Relaxed crystal structures

EuAuSb (P63/mmc), relaxed in PBE:
{"group": "P6_3/mmc", "cell": {"a": 4.741, "c": 8.365}, "sites": [["Eu", "2a", 0, 0, 0], ["Au", "2c", "1/3", "2/3", 0.25], ["Sb", "2d", "1/3", "2/3", 0.75]]}

GdNiSb (P63/mmc), relaxed in PBE:
{"group": "P6_3/mmc", "cell": {"a": 4.354, "c": 7.966}, "sites": [["Gd", "2a", 0, 0, 0], ["Ni", "2c", "1/3", "2/3", 0.25], ["Sb", "2d", "1/3", "2/3", 0.75]]}

Gd5Si2Sb2 (Cmce), relaxed in PBE:
{"group": "Cmce", "cell": {"a": 15.339, "b": 7.903, "c": 7.924}, "sites": [["Gd", "4a", 0, 0, 0], ["Gd", "16g", 0.1281, 0.1709, 0.3294], ["Si", "8f", 0, 0.3776, 0.1219], ["Sb", "8d", 0.2065, 0, 0]]}

Gd6FeSb2 (P-62m), relaxed in PBE:
{"group": "P-62m", "cell": {"a": 8.32, "c": 4.199}, "sites": [["Gd", "3f", 0.5949, 0, 0], ["Gd", "3g", 0.2382, 0, 0.5], ["Fe", "1a", 0, 0, 0], ["Sb", "2d", "1/3", "2/3", 0.5]]}

Gd6NiSb2 (P-62m), relaxed in PBE:
{"group": "P-62m", "cell": {"a": 8.405, "c": 4.092}, "sites": [["Gd", "3f", 0.5926, 0, 0], ["Gd", "3g", 0.2394, 0, 0.5], ["Ni", "1a", 0, 0, 0], ["Sb", "2d", "1/3", "2/3", 0.5]]}

GdScSb (P4/nmm), relaxed in PBE:
{"group": "P4/nmm", "origin": 2, "cell": {"a": 4.368, "c": 8.302}, "sites": [["Sc", "2a", 0.75, 0.25, 0], ["Sb", "2c", 0.25, 0.25, 0.2593], ["Gd", "2c", 0.25, 0.25, 0.6495]]}

Gd6SiSb2 (P-62m), relaxed in PBE:
{"group": "P-62m", "cell": {"a": 8.234, "c": 4.329}, "sites": [["Gd", "3f", 0.5968, 0, 0], ["Gd", "3g", 0.244, 0, 0.5], ["Si", "1a", 0, 0, 0], ["Sb", "2d", "1/3", "2/3", 0.5]]}

Gd6AlSb2 (P-62m), relaxed in PBE:
{"group": "P-62m", "cell": {"a": 8.275, "c": 4.444}, "sites": [["Gd", "3f", 0.5917, 0, 0], ["Gd", "3g", 0.2464, 0, 0.5], ["Al", "1a", 0, 0, 0], ["Sb", "2d", "1/3", "2/3", 0.5]]}

Gd6MgSb2 (P-62m), relaxed in PBE:
{"group": "P-62m", "cell": {"a": 8.388, "c": 4.453}, "sites": [["Gd", "3f", 0.5853, 0, 0], ["Gd", "3g", 0.2544, 0, 0.5], ["Mg", "1a", 0, 0, 0], ["Sb", "2d", "1/3", "2/3", 0.5]]}

Gd5CuSb3 (P63/mcm), relaxed in PBE:
{"group": "P6_3/mcm", "cell": {"a": 9.243, "c": 6.446}, "sites": [["Gd", "4d", "1/3", "2/3", 0], ["Gd", "6g", 0.261, 0, 0.25], ["Sb", "6g", 0.6147, 0, 0.25], ["Cu", "2b", 0, 0, 0]]}

Gd6BSb2 (P-62m), relaxed in PBE:
{"group": "P-62m", "cell": {"a": 8.265, "c": 4.08}, "sites": [["Gd", "3f", 0.5947, 0, 0], ["Gd", "3g", 0.2272, 0, 0.5], ["B", "1a", 0, 0, 0], ["Sb", "2d", "1/3", "2/3", 0.5]]}
